Relaxed structures: amorphous SiO2/HfO2 with an oxide layer of 75% Ba and 25% Be

Each slab has the added oxide between SiO2 below and HfO2 above. Learned potentials melted, quenched and relaxed it. DFT then relaxed only its middle, for up to 12 steps.

A slab (Ba6Be2Hf24O104Si24), relaxed in r2SCAN:
160
Lattice="10.5 0 0 0 10.5 0 0 0 29" pbc="T T F"
O 7.79 6.24 5.205
O 10.41 6.859 5.195
O 4.939 6.402 5.257
O 6.233 4.165 5.43
O 9.533 4.225 5.535
O 2.525 7.428 5.58
O 0.733 9.463 5.566
O 2.498 0.951 5.745
O 7.831 2.153 5.827
Si 6.339 5.727 5.76
Si 9.263 5.832 5.788
O 10.414 1.648 5.852
Si 0.988 7.881 5.916
O 5.089 1.95 5.989
Si 1.001 0.464 6.193
Si 6.422 2.822 6.298
Si 9.294 2.764 6.261
Si 3.802 6.824 6.372
Si 3.625 1.691 6.657
O 2.949 3.075 7.144
O 4.55 7.909 7.337
O 3.467 5.588 7.405
O 6.349 5.993 7.367
O 9.305 6.053 7.412
O 0.857 7.606 7.518
O 0.977 0.293 7.799
O 1.061 4.887 7.755
O 7.126 8.416 7.842
O 3.947 0.714 7.89
O 9.174 3.035 7.885
O 6.599 3.22 7.885
Si 2.572 4.368 8.018
Si 0.24 6.236 8.148
Si 5.906 7.375 8.072
O 9.079 9.995 8.53
O 6.504 0.295 8.635
Si 7.905 3.385 8.862
Si 7.565 9.588 8.861
Si 0.037 0.047 9.093
Si 4.937 0.315 9.079
O 4.349 9.391 9.548
O 2.932 4.339 9.568
O 8.327 4.761 9.605
O 0.025 6.227 9.745
O 5.731 7.085 9.651
O 10.49 1.355 10.047
O 0.643 9.383 10.015
O 7.373 2.518 10.171
O 5.023 1.182 10.422
O 7.382 8.993 10.412
Si 9.634 5.071 10.496
O 0.057 3.808 10.849
Si 5.988 2.333 11.039
O 4.941 3.562 11.038
Si 3.291 3.722 11.037
O 2.573 7.88 10.984
Si 6.308 7.851 10.952
Si 3.787 9.003 11.009
O 2.284 2.421 11.061
Si 0.658 2.308 11.242
Si 1.479 9.132 11.376
O 2.778 10.152 11.599
O 5.098 8.53 11.817
O 9.276 5.778 11.889
O 6.88 6.739 11.93
O 3.024 4.618 12.318
O 6.429 1.963 12.54
O 0.579 8.825 12.613
O 0.229 1.827 12.692
Ba 1.263 6.255 12.755
Si 8.107 6.331 12.899
Ba 9.047 10.279 13.194
O 7.666 5.033 13.742
O 8.642 7.56 13.727
Si 6.506 1.53 14.129
O 6.669 10.462 14.286
Ba 4.647 4.937 14.406
O 7.954 2.18 14.658
O 5.332 2.217 14.992
O 1.885 6.906 14.968
Ba 0.993 2.134 15.381
Hf 8.2 4.003 15.364
Ba 10.088 7.504 15.738
O 10.02 4.542 15.85
O 10.001 10.395 16.044
O 3.261 3.283 16.122
Be 4.394 2.249 16.237
O 6.612 4.789 16.158
Be 2.425 6.536 16.279
O 3.808 5.97 16.598
Ba 6.702 10.071 16.839
O 4.449 1.139 17.392
O 1.393 6.024 17.523
O 1.589 0.799 17.747
O 8.443 3.37 17.699
O 1.292 3.449 17.846
Hf 3.126 4.551 17.805
O 8.538 5.992 17.829
O 1.559 8.724 17.785
O 8.739 8.728 17.759
O 4.687 8.8 17.753
Hf 10.403 9.981 17.923
O 5.029 3.718 18.039
Hf 6.827 4.737 18.117
Hf 10.219 4.795 18.088
Hf 3.2 10.1 18.203
O 6.738 1.155 19.006
O 6.446 6.352 19.145
O 9.996 1.034 19.157
Hf 4.958 2.141 19.307
O 3.329 6.28 19.275
Hf 1.533 7.33 19.329
Hf 8.457 7.527 19.31
Hf 1.454 2.138 19.355
Hf 8.38 2.195 19.412
Hf 4.931 7.627 19.363
O 10.314 6.251 19.532
O 3.277 0.957 19.692
O 3.108 3.47 19.723
O 10.163 3.527 19.801
O 6.745 8.718 19.841
O 10.266 8.782 19.802
O 6.803 3.576 19.86
O 3.156 8.817 19.854
O 1.461 2.369 21.464
O 4.959 2.368 21.464
O 8.46 2.368 21.465
O 1.458 7.618 21.465
O 4.961 7.618 21.468
O 8.46 7.618 21.468
O 1.464 4.894 21.657
O 4.96 4.893 21.661
O 8.461 4.891 21.664
O 1.461 10.143 21.66
O 4.963 10.143 21.66
O 8.46 10.142 21.665
Hf 3.211 3.779 21.949
Hf 6.71 3.78 21.949
Hf 10.212 3.78 21.948
Hf 3.211 9.03 21.949
Hf 6.71 9.029 21.954
Hf 10.211 9.029 21.952
Hf 1.462 1.116 23.047
Hf 4.962 1.114 23.048
Hf 8.461 1.114 23.049
Hf 1.462 6.364 23.047
Hf 4.96 6.364 23.05
Hf 8.462 6.364 23.05
O 3.211 2.407 23.421
O 6.707 2.406 23.42
O 10.212 2.406 23.418
O 3.207 7.657 23.419
O 6.71 7.656 23.425
O 10.211 7.654 23.422
O 3.212 5.216 23.476
O 6.709 5.217 23.474
O 10.214 5.214 23.473
O 3.212 10.467 23.474
O 6.71 10.467 23.479
O 10.212 10.467 23.474

A slab (Ba6Be2Hf24O104Si24), relaxed in r2SCAN:
160
Lattice="10.5 0 0 0 10.5 0 0 0 29" pbc="T T F"
O 7.074 5.351 5.186
O 8.519 3.264 5.257
O 4.987 6.878 5.346
O 9.658 9.838 5.378
O 0.181 1.954 5.526
O 0.359 4.674 5.538
O 10.15 7.222 5.549
O 5.812 2.971 5.625
O 2.232 6.563 5.616
O 7.643 7.976 5.627
O 3.707 4.437 5.661
Si 6.57 6.749 5.837
Si 9.993 3.36 5.949
Si 7.146 3.866 5.855
Si 3.713 6.039 6.009
Si 0.732 6.16 6.118
Si 9.18 8.419 6.054
Si 0.029 0.477 6.177
O 3.584 1.677 6.269
Si 4.358 3.107 6.358
O 1.559 10.446 6.386
Si 2.772 0.63 7.228
O 6.54 6.491 7.425
O 7.267 3.893 7.479
O 9.779 0.637 7.622
O 9.819 3.483 7.56
O 3.912 6.239 7.613
O 0.684 6.24 7.748
O 9.44 8.628 7.673
O 3.672 9.899 7.829
O 4.418 3.445 7.929
Si 8.556 4.02 8.434
Si 5.299 6.483 8.437
O 2.139 1.494 8.456
Si 9.726 9.904 8.698
O 8.817 5.601 8.757
Si 10.293 6.143 9.134
O 5.193 7.939 9.101
Si 4.207 9.217 9.181
Si 4.744 3.637 9.516
O 0.596 9.869 9.492
O 5.161 5.269 9.579
O 8.413 10.036 9.612
O 8.79 3.364 9.894
O 2.842 8.658 9.88
Si 2.18 1.981 9.994
O 0.516 4.936 9.954
O 4.902 10.316 10.097
O 3.293 3.184 10.199
O 10.231 7.385 10.213
O 0.696 2.405 10.337
O 5.877 2.807 10.309
Si 1.763 9.656 10.57
Si 10.229 3.651 10.695
O 2.387 0.62 10.926
Si 8.011 10.136 11.187
Ba 2.667 6.241 11.255
O 7.757 1.212 11.491
O 6.674 9.355 11.659
Si 5.173 10.026 11.717
Si 6.419 2.162 11.768
Si 10.199 8.031 11.791
O 1.194 8.823 11.833
O 9.215 9.331 11.917
O 10.174 3.904 12.218
O 5.299 1.055 12.312
O 4.101 9.142 12.442
O 6.633 3.202 12.928
O 10.136 6.991 12.951
O 3.535 5.181 13.071
Ba 2.367 10.392 14.048
Ba 8.776 3.851 14.134
O 2.858 2.317 14.819
Hf 2.863 5.195 14.839
O 8.378 1.428 15.242
O 2.602 7.076 15.237
Ba 5.517 2.209 15.294
O 1.164 4.234 15.455
Ba 5.723 7.076 15.504
Ba 10.273 6.879 15.655
Si 1.796 2.779 15.937
O 4.402 4.756 15.93
O 0.508 1.749 15.971
O 7.822 5.452 15.99
O 1.088 9.177 15.966
O 3.939 9.372 15.966
Be 2.59 8.406 16.132
Si 9.411 1.674 16.403
O 2.659 2.923 17.337
O 9.039 3 17.275
O 9.461 0.563 17.649
O 6.016 3.326 17.648
O 6.012 0.564 17.748
O 2.54 8.296 17.726
O 6.148 8.535 17.654
O 9.336 8.487 17.673
Hf 7.723 4.668 17.837
O 5.862 5.862 17.839
O 2.473 0.373 17.892
Hf 0.8 9.66 17.92
Hf 4.195 4.547 18.024
O 2.29 5.457 18.03
O 9.775 5.548 17.999
Hf 4.271 9.739 17.977
Hf 7.721 9.717 18.237
Be 0.726 4.844 18.655
O 0.681 3.255 19.132
Hf 2.438 1.901 19.225
Hf 5.994 1.996 19.252
Hf 9.501 2.103 19.33
Hf 2.48 7.05 19.32
Hf 9.506 7.119 19.315
Hf 5.983 7.212 19.333
O 4.165 3.089 19.427
O 0.726 8.318 19.422
O 7.785 3.149 19.496
O 4.278 8.341 19.465
O 7.733 5.866 19.634
O 4.258 0.607 19.705
O 7.77 0.605 19.725
O 0.653 0.669 19.69
O 7.733 8.383 19.678
O 4.234 5.825 19.751
O 0.739 5.864 19.885
O 2.479 1.761 21.419
O 5.984 1.757 21.419
O 9.482 1.76 21.422
O 2.479 7.011 21.421
O 5.984 7.008 21.416
O 9.485 7.009 21.416
O 2.483 4.482 21.616
O 5.983 4.48 21.609
O 9.483 4.481 21.618
O 2.482 9.733 21.618
O 5.983 9.729 21.612
O 9.482 9.732 21.613
Hf 0.731 0.347 21.905
Hf 4.233 0.345 21.901
Hf 7.733 0.347 21.903
Hf 0.733 5.597 21.904
Hf 4.233 5.596 21.9
Hf 7.733 5.595 21.899
Hf 2.482 3.009 23.005
Hf 5.982 3.01 23.002
Hf 9.482 3.009 23.008
Hf 2.481 8.26 23.006
Hf 5.983 8.258 23.002
Hf 9.482 8.258 23.002
O 0.732 1.715 23.379
O 4.232 1.713 23.373
O 7.733 1.714 23.378
O 0.733 4.157 23.432
O 4.234 4.155 23.427
O 7.729 4.157 23.429
O 0.73 6.964 23.379
O 4.234 6.962 23.374
O 7.734 6.964 23.372
O 0.729 9.407 23.43
O 4.233 9.404 23.428
O 7.731 9.406 23.429

A slab (Ba6Be2Hf24O104Si24), relaxed in r2SCAN:
160
Lattice="10.5 0 0 0 10.5 0 0 0 29" pbc="T T F"
O 1.726 0.815 5.199
O 8.563 4.352 5.253
O 8.873 7.211 5.332
O 9.904 9.843 5.321
O 4.494 1.259 5.398
O 7.326 1.817 5.523
O 9.898 2.016 5.558
O 2.766 3.223 5.581
O 5.592 3.574 5.804
Si 0.227 0.651 5.862
Si 2.967 1.622 5.892
Si 8.563 2.838 5.939
Si 8.208 5.837 5.909
O 6.58 5.995 5.862
Si 5.797 2.002 6.066
O 1.761 5.754 6.085
Si 9.53 8.482 6.148
Si 2.728 4.519 6.534
Si 5.654 4.928 6.67
O 0.451 7.987 6.702
O 4.114 5.325 6.796
Si 1.43 6.865 7.236
O 8.553 8.902 7.361
O 0.432 0.506 7.477
O 2.876 1.287 7.486
O 8.64 5.703 7.48
O 5.712 1.647 7.637
O 8.455 3.114 7.552
O 2.188 3.916 7.949
O 2.737 7.598 7.867
O 6.353 4.644 8.116
Si 7.969 4.474 8.326
Si 1.719 0.686 8.461
O 0.811 6.047 8.488
O 6.681 10.021 8.779
Si 8.082 9.222 8.859
Si 6.276 1.086 9.037
O 1.953 9.687 8.965
Si 1.425 4.702 9.18
Si 2.844 8.404 9.232
O 4.384 8.755 9.536
O 9.186 10.051 9.747
O 7.166 2.13 9.782
O 7.603 7.929 9.782
O 1.712 1.432 9.893
O 0.209 3.902 9.881
O 8.276 4.764 9.878
O 4.932 0.849 10
O 2.519 5.042 10.361
O 2.215 7.61 10.482
Si 4.669 9.893 10.664
Ba 5.301 3.464 10.93
Si 9.509 4.396 10.882
Si 1.974 0.657 11.349
Si 7.184 8.239 11.325
Si 9.494 10.138 11.348
Si 2.693 6.351 11.355
O 3.258 10.1 11.443
O 5.979 9.352 11.489
O 0.597 10.224 11.617
O 4.277 6.427 11.694
O 10.028 5.632 11.784
O 8.942 3.292 11.877
O 8.612 8.838 11.94
O 8.871 0.785 12.284
O 6.746 7.032 12.317
O 2.274 1.774 12.415
O 1.856 6.321 12.719
O 6.576 2.109 12.756
Si 8.158 2.186 12.756
Si 5.367 6.269 12.92
O 5.633 4.729 13.166
Si 0.363 5.828 13.217
O 0.552 4.46 14.039
O 10.102 6.888 14.181
O 8.663 2.456 14.304
O 4.89 6.988 14.288
Ba 0.954 1.951 14.399
Ba 8.292 8.648 14.553
Ba 5.489 2.804 15.003
Be 8.449 1.332 15.335
O 9.588 0.284 15.452
Ba 9.362 4.874 15.848
O 7.189 1.272 16.153
O 6.55 5.013 16.238
Hf 5.316 6.511 16.203
O 2.451 0.815 16.347
O 6.552 8.036 16.297
Ba 2 8.465 16.873
Be 9.715 10.392 16.887
O 3.496 6.22 17.295
O 8.552 9.834 17.717
O 0.603 3.242 17.791
O 0.618 6.348 17.771
O 0.448 10.406 17.812
O 8.387 3.191 17.884
O 3.142 3.251 17.896
O 8.387 6.552 17.903
Hf 1.89 1.558 18.018
O 5.854 3.036 17.992
O 5.975 10.112 18.104
Hf 7.134 1.388 18.152
O 5.886 6.582 18.249
Hf 1.971 4.896 18.27
Hf 7.173 8.328 18.277
Hf 7.157 4.809 18.381
O 3.487 8.487 19.04
O 3.405 1.165 19.308
Hf 9.782 3.076 19.449
Hf 9.852 6.623 19.423
O 8.659 1.271 19.516
Hf 4.508 3.09 19.468
Hf 4.389 6.745 19.526
Hf 9.851 9.994 19.527
Hf 4.634 10.09 19.558
O 3.356 5.007 19.733
O 8.61 8.326 19.74
O 8.685 4.851 19.755
O 0.68 1.426 19.912
O 0.711 4.832 19.919
O 0.616 8.35 19.907
O 5.869 1.406 19.97
O 5.886 4.724 19.965
O 5.88 8.348 20.004
O 4.743 3.104 21.607
O 9.993 3.104 21.601
O 4.741 6.607 21.607
O 9.991 6.606 21.602
O 4.74 10.105 21.608
O 9.991 10.104 21.602
O 2.022 3.105 21.801
O 7.27 3.106 21.804
O 2.02 6.605 21.801
O 7.268 6.608 21.805
O 2.019 10.105 21.802
O 7.268 10.106 21.805
Hf 0.908 1.355 22.085
Hf 6.157 1.356 22.093
Hf 0.909 4.853 22.086
Hf 6.159 4.856 22.091
Hf 0.907 8.355 22.086
Hf 6.155 8.357 22.094
Hf 3.494 3.104 23.191
Hf 8.746 3.105 23.189
Hf 3.491 6.604 23.192
Hf 8.744 6.606 23.189
Hf 3.491 10.105 23.192
Hf 8.744 10.105 23.189
O 2.346 1.356 23.614
O 4.788 1.355 23.564
O 7.599 1.356 23.617
O 10.039 1.356 23.557
O 2.348 4.855 23.615
O 4.788 4.854 23.561
O 7.6 4.858 23.617
O 10.04 4.853 23.557
O 2.346 8.355 23.613
O 4.787 8.355 23.567
O 7.599 8.357 23.618
O 10.039 8.356 23.56

A slab (Ba6Be2Hf24O104Si24), relaxed in r2SCAN:
160
Lattice="10.5 0 0 0 10.5 0 0 0 29" pbc="T T F"
O 9.453 1.031 5.239
O 0.976 9.902 5.231
O 2.692 1.472 5.251
O 9.105 8.671 5.438
O 3.424 9.337 5.424
O 3.265 4.152 5.474
O 4.354 6.725 5.497
O 8.498 3.562 5.62
Si 9.963 10.041 5.75
Si 2.359 10.477 5.846
O 0.69 3.065 5.869
O 5.934 4.643 5.909
Si 9.647 2.476 6.034
Si 2.338 2.895 6.001
O 8.193 6.123 5.964
Si 4.397 5.188 6.112
Si 4.208 8.184 6.244
Si 7.524 4.675 6.349
O 5.645 8.907 6.523
Si 8.807 7.499 6.571
O 10.143 7.243 7.434
O 9.979 10.101 7.373
O 2.252 0.192 7.478
O 9.347 2.107 7.597
O 2.799 2.696 7.558
O 3.351 7.867 7.597
O 7.481 0.161 7.724
O 3.961 5.355 7.68
O 7.769 8.031 7.678
Si 6.704 9.219 7.708
O 7.533 4.379 7.935
Si 9.003 0.622 8.154
Si 2.952 1.328 8.423
Si 3.072 6.487 8.433
O 1.5 6.109 8.566
O 4.458 0.77 8.686
Si 0.453 7.357 8.861
O 5.791 9.048 9.021
Si 7.865 4.863 9.463
O 1.553 8.459 9.519
O 9.491 4.773 9.594
O 8.877 0.571 9.752
Si 5.035 10.222 9.807
O 2.224 1.202 9.856
O 3.616 6.863 9.919
O 7.515 6.369 9.987
O 9.845 7.51 10.004
O 1.104 3.393 10.161
O 7.134 3.868 10.467
Si 2.841 8.176 10.505
O 6.22 0.407 10.724
O 3.838 9.469 10.66
Si 0.008 4.386 10.769
O 7.781 8.863 10.809
Si 7.806 10.461 10.845
Si 8.465 7.378 10.867
Si 1.532 2.088 11.011
O 0.789 5.656 11.38
O 0.26 1.37 11.716
O 5.108 3.433 11.884
O 9.743 3.62 11.983
O 2.335 7.694 11.997
O 2.638 2.513 12.123
Si 6.697 3.85 12.06
O 8.516 0.436 12.215
Si 9.266 2.013 12.438
O 8.767 7.125 12.414
Si 1.829 6.174 12.513
O 7.624 2.604 12.624
O 3.096 5.13 12.607
Si 3.726 3.6 12.678
O 6.891 5.116 12.999
Ba 10.465 9.097 13.219
O 1.109 6.358 13.917
O 9.63 1.891 13.997
O 3.961 3.253 14.219
Ba 9.226 4.903 14.31
Ba 6.593 7.666 14.277
Ba 7.238 0.989 14.922
O 8.699 9.281 15.211
Be 10.186 2.052 15.363
Be 4.849 3.141 15.447
O 0.94 9.796 15.442
Ba 3.026 0.651 15.66
O 0.51 3.266 15.715
Ba 2.932 5.433 15.726
O 6.286 3.065 15.847
O 5.412 9.786 15.902
O 5.336 6.437 15.956
O 9.545 1.334 16.583
Hf 9.93 9.75 16.643
O 3.998 2.881 16.693
O 1.975 7.56 17.547
O 9.786 7.884 17.629
O 7.113 8.12 17.638
O 1.563 1.339 17.66
Hf 0.336 2.948 17.709
O 9.686 4.823 17.675
O 1.689 4.606 17.835
O 7.032 4.679 17.755
Hf 5.89 6.407 17.826
Hf 5.689 9.66 17.831
O 6.547 1.11 17.857
Hf 5.666 3.084 17.858
Hf 0.431 6.34 18.256
O 3.803 10.224 18.323
O 4.518 5.019 18.359
O 4.715 7.895 18.641
O 9.19 10.076 18.725
O 9.31 2.702 19.083
Hf 8.384 8.146 19.234
Hf 2.837 8.258 19.153
Hf 2.667 1.105 19.272
Hf 8.026 1.119 19.29
O 4.087 2.606 19.283
Hf 8.331 4.634 19.274
Hf 2.971 4.349 19.365
O 6.878 2.959 19.743
O 7.017 6.398 19.714
O 9.551 6.405 19.714
O 1.527 2.871 19.764
O 1.908 6.365 19.786
O 1.7 9.833 19.802
O 6.874 9.797 19.756
O 2.849 1.116 21.411
O 8.1 1.116 21.413
O 2.849 4.61 21.409
O 8.098 4.612 21.414
O 2.847 8.115 21.406
O 8.097 8.114 21.412
O 0.321 1.119 21.607
O 5.571 1.111 21.601
O 0.319 4.614 21.605
O 5.571 4.608 21.605
O 0.319 8.115 21.607
O 5.569 8.11 21.603
Hf 1.439 2.867 21.895
Hf 6.689 2.86 21.894
Hf 1.434 6.364 21.89
Hf 6.685 6.36 21.894
Hf 1.435 9.866 21.893
Hf 6.686 9.861 21.893
Hf 4.103 1.11 22.994
Hf 9.352 1.115 22.998
Hf 4.1 4.608 22.995
Hf 9.351 4.613 22.998
Hf 4.098 8.109 22.992
Hf 9.348 8.113 22.997
O 0 2.866 23.423
O 2.808 2.864 23.37
O 5.25 2.857 23.419
O 8.057 2.864 23.37
O 2.804 6.365 23.362
O 5.245 6.358 23.418
O 8.053 6.367 23.369
O 10.496 6.363 23.419
O 2.805 9.861 23.366
O 5.247 9.86 23.416
O 8.055 9.864 23.369
O 10.496 9.866 23.418

A slab (Ba6Be2Hf24O104Si24), relaxed in r2SCAN:
160
Lattice="10.5 0 0 0 10.5 0 0 0 29" pbc="T T F"
O 9.097 1.572 5.128
O 8.231 4.339 5.216
O 7.171 6.848 5.218
O 8.261 9.441 5.274
O 0.413 10.182 5.517
Si 9.341 0.075 5.779
Si 8.939 3.014 5.92
O 5.529 4.785 5.888
Si 7.1 5.345 5.898
Si 7.196 8.347 5.906
O 5.653 8.899 5.924
O 3.192 10.084 5.869
O 5.599 0.946 6.102
O 2.897 3.779 6.341
O 10.487 3.394 6.431
Si 4.717 10.113 6.489
Si 1.708 10.411 6.501
O 1.726 1.472 6.939
O 7.702 2.66 6.943
Si 4.393 4.19 6.947
Si 1.526 3.075 7.005
Si 6.295 1.896 7.24
O 9.164 0.213 7.397
O 7.702 8.119 7.435
O 7.541 5.536 7.458
O 5.116 2.912 7.643
O 1.435 9.415 7.757
O 4.487 10.1 8.098
O 4.138 5.215 8.18
O 6.744 0.899 8.432
Si 7.386 6.855 8.402
O 1.603 3.578 8.538
Si 8.28 0.438 8.717
O 5.848 6.997 8.901
Si 1.716 9.157 9.361
O 9.047 1.589 9.53
Si 4.713 5.971 9.48
O 8.358 6.738 9.654
O 8.095 9.682 9.712
Si 4.373 10.281 9.715
Si 0.891 3.826 9.936
O 1.156 7.734 9.856
O 3.25 9.14 9.933
O 9.785 3.975 10.018
O 3.537 1.115 10.245
O 3.507 6.673 10.229
O 1.116 10.425 10.236
O 7.24 3.363 10.356
Si 8.759 2.808 10.533
O 5.283 4.954 10.615
O 1.42 5.172 10.572
O 5.667 10.196 10.702
O 1.316 2.525 10.781
Si 1.998 6.665 10.813
Si 2.03 1.113 10.898
Si 7.214 9.664 11.095
Si 8.142 7.008 11.252
Si 6.537 4.36 11.421
O 6.954 8.105 11.473
O 7.553 5.567 11.846
O 9.464 7.411 11.974
O 8.985 2.527 12.075
O 7.998 10.408 12.274
O 1.852 6.903 12.358
O 2.095 0.9 12.529
O 6.059 3.605 12.8
Be 8.669 1.278 12.992
Ba 10.07 5.135 12.994
Ba 0.648 8.884 13.231
O 1.251 3.417 13.488
Si 1.203 1.834 13.715
O 10.264 1.048 13.807
Ba 4.492 0.854 13.926
O 7.417 1.569 14.046
Si 6.807 3.039 14.221
O 7.988 4.104 14.557
Ba 3.564 5.001 14.559
O 3.385 7.414 14.648
O 8.858 6.965 14.829
O 2.162 1.705 15.029
O 5.565 2.997 15.268
Ba 7.817 9.388 15.275
O 2.651 9.791 15.426
O 5.189 9.478 15.513
Si 3.75 8.607 15.604
Hf 7.731 5.691 15.71
O 5.87 6.333 15.687
Be 2.47 0.674 16.182
Ba 10.379 2.816 16.606
O 3.898 1.101 17.104
O 9.09 5.14 17.126
O 9.083 0.577 17.166
O 3.945 8.125 17.205
O 4.074 4.644 17.259
O 1.341 4.981 17.3
O 1.369 0.744 17.351
O 6.457 1.104 17.421
O 6.632 4.607 17.448
O 9.245 8.167 17.417
O 1.242 8.139 17.519
O 6.524 8.21 17.53
Hf 5.294 2.893 17.578
Hf 5.288 6.348 17.687
Hf 5.27 9.937 17.734
Hf 0.031 6.466 17.857
Hf 10.45 9.8 17.941
O 8.989 2.861 18.807
Hf 2.602 4.603 18.848
Hf 7.935 1.122 18.892
Hf 2.599 1.207 18.951
O 3.851 2.852 18.995
Hf 7.985 4.577 18.986
Hf 2.65 8.134 18.98
Hf 7.902 8.128 19.026
O 3.766 6.408 19.08
O 3.792 9.885 19.098
O 1.381 2.874 19.341
O 6.504 2.884 19.349
O 9.089 6.377 19.311
O 6.526 6.373 19.364
O 6.521 9.915 19.399
O 9.068 9.872 19.402
O 1.281 6.391 19.46
O 1.292 9.876 19.487
O 2.432 1.13 21.071
O 7.684 1.138 21.078
O 2.434 4.634 21.072
O 7.684 4.628 21.078
O 2.434 8.132 21.076
O 7.683 8.132 21.077
O 5.156 1.133 21.267
O 10.405 1.132 21.267
O 5.156 4.631 21.27
O 10.406 4.633 21.269
O 5.157 8.131 21.271
O 10.405 8.133 21.27
Hf 1.02 2.883 21.553
Hf 6.274 2.882 21.563
Hf 1.022 6.383 21.558
Hf 6.271 6.381 21.56
Hf 1.021 9.882 21.557
Hf 6.271 9.883 21.558
Hf 3.684 1.13 22.656
Hf 8.937 1.132 22.661
Hf 3.684 4.63 22.659
Hf 8.937 4.631 22.662
Hf 3.685 8.131 22.66
Hf 8.936 8.132 22.661
O 2.39 2.883 23.026
O 7.641 2.885 23.041
O 2.39 6.382 23.034
O 7.641 6.383 23.033
O 2.39 9.886 23.031
O 7.641 9.886 23.031
O 4.832 2.88 23.085
O 10.085 2.881 23.082
O 4.832 6.38 23.085
O 10.083 6.382 23.084
O 4.831 9.881 23.082
O 10.083 9.882 23.084

A slab (Ba6Be2Hf24O104Si24), relaxed in r2SCAN:
160
Lattice="10.5 0 0 0 10.5 0 0 0 29" pbc="T T F"
O 8.244 7.063 5.044
O 8.393 4.509 5.054
O 7.973 9.884 5.129
O 0.347 5.81 5.265
O 7.394 2.097 5.396
O 5.726 4.216 5.529
O 3.001 4.612 5.558
Si 9.213 5.822 5.58
O 9.852 1.128 5.732
Si 7.237 3.66 5.833
Si 8.248 0.815 5.905
Si 8.273 8.459 5.885
O 0.649 3.451 5.976
Si 1.443 4.853 6.069
O 4.195 2.248 6.165
Si 4.308 3.884 6.252
O 9.821 8.393 6.322
Si 0.405 1.994 6.612
O 1.873 1.411 6.863
O 1.326 9.439 7.132
O 9.158 5.789 7.207
Si 3.43 1.327 7.253
O 7.431 8.527 7.301
O 7.485 3.846 7.445
O 3.8 10.243 7.357
O 7.784 0.582 7.458
O 1.698 5.361 7.599
Si 0.031 8.687 7.725
O 4.382 4.26 7.856
O 3.086 7.684 7.92
O 10.147 2.132 8.008
Si 2.68 9.255 7.98
Si 8.338 4.94 8.303
Si 7.905 9.722 8.339
Si 1.965 6.646 8.538
O 0.535 7.417 8.595
O 3.798 1.893 8.725
O 9.495 9.501 8.669
O 7.478 6.006 9.131
Si 4.334 3.394 9.225
O 9.204 4.107 9.381
Si 10.055 2.734 9.51
O 2.409 9.535 9.633
O 6.959 9.749 9.576
O 5.777 3.296 9.942
O 2.6 6.268 9.938
O 0.969 3.211 10.107
O 3.368 3.854 10.409
O 9.478 1.64 10.539
Ba 5.107 0.158 10.603
Si 7.376 6.334 10.702
O 5.93 7.035 10.895
O 0.054 9.23 11
Si 1.647 9.323 11.126
O 8.528 7.374 11.181
Si 2.006 3.61 11.269
Si 6.423 3.498 11.463
O 7.37 4.859 11.466
Si 2.506 6.386 11.53
O 7.179 2.006 11.59
Si 8.629 1.205 11.861
O 1.95 7.859 11.854
Si 9.259 8.698 11.866
O 8.334 10.074 11.883
O 1.646 5.084 11.984
O 2.206 10.428 12.131
Si 5.17 7.432 12.255
O 2.178 2.573 12.432
O 3.905 6.337 12.364
O 4.644 8.905 12.386
O 5.402 3.504 12.668
Be 2.614 1.21 12.886
O 9.064 1.585 13.337
O 9.7 8.238 13.334
O 6.126 6.998 13.512
O 3.543 1.154 14.153
Ba 6.237 1.396 14.178
Ba 2.746 8.771 14.627
O 6.802 9.432 14.626
Ba 4.5 4.884 14.669
Ba 9.677 5.982 14.698
Si 6.404 7.927 14.862
Ba 9.32 10.138 15.065
O 6.296 3.396 15.63
O 1.506 0.244 15.819
O 7.459 7.059 15.76
O 0.955 7.274 15.827
O 5.034 7.68 15.783
Hf 2.778 1.799 15.886
O 2.089 3.619 15.88
O 9.78 1.194 17.134
O 4.357 1.949 17.218
O 10.387 5.282 17.405
Hf 6.157 3.122 17.525
O 5.29 5.159 17.521
Hf 6.168 7.085 17.493
O 2.423 8.796 17.574
O 6.938 1.269 17.82
O 1.93 1.85 17.818
Hf 1.008 7.2 17.789
O 10.151 8.871 17.828
Hf 0.997 10.481 17.812
Hf 1.358 3.879 17.851
O 2.438 5.661 17.964
O 6.748 8.931 18.064
O 7.937 3.592 18.384
O 7.848 6.536 18.382
Hf 8.799 1.675 18.73
Be 6.561 10.448 18.736
Hf 9.145 5.095 19.049
Hf 4.015 5.181 19.138
Hf 8.542 8.449 19.144
Hf 3.645 1.739 19.192
O 4.826 7.169 19.202
O 10.449 3.445 19.322
Hf 3.507 8.855 19.326
O 10.489 0.663 19.414
O 2.696 3.595 19.38
O 2.475 0.089 19.457
O 5.094 0.089 19.545
O 5.178 3.41 19.482
O 10.128 6.849 19.544
O 8.003 10.435 19.586
O 2.017 7.683 19.918
O 7.346 7.852 20.714
O 9.669 8.894 20.906
O 9.112 4.814 21.074
O 3.994 5.289 21.196
Hf 10.419 0.319 21.27
O 6.625 1.908 21.305
O 9.332 2.012 21.333
O 6.522 5.355 21.314
O 4.061 8.759 21.32
O 4.011 1.91 21.356
O 1.24 5.382 21.539
Hf 0.57 7.378 21.521
Hf 5.501 3.636 21.691
Hf 5.607 7.169 21.721
Hf 0.169 3.58 21.798
O 1.312 1.723 21.863
Hf 5.408 0.349 22.034
O 1.333 9.327 22.069
Hf 8.183 8.591 22.393
O 6.207 9.118 22.523
Hf 8.094 5.283 22.717
O 9.486 7.015 22.729
Hf 2.788 5.385 22.841
O 8.922 10.491 22.832
Hf 7.961 1.969 22.87
Hf 2.887 2.106 23.002
Hf 3.028 8.732 22.978
O 4.134 3.706 23.232
O 6.855 3.722 23.2
O 4.213 6.997 23.241
O 7.056 6.957 23.219
O 1.758 7.141 23.282
O 3.588 0.187 23.427
O 9.33 3.639 23.351
O 1.657 3.715 23.404
O 6.345 1.026 23.609
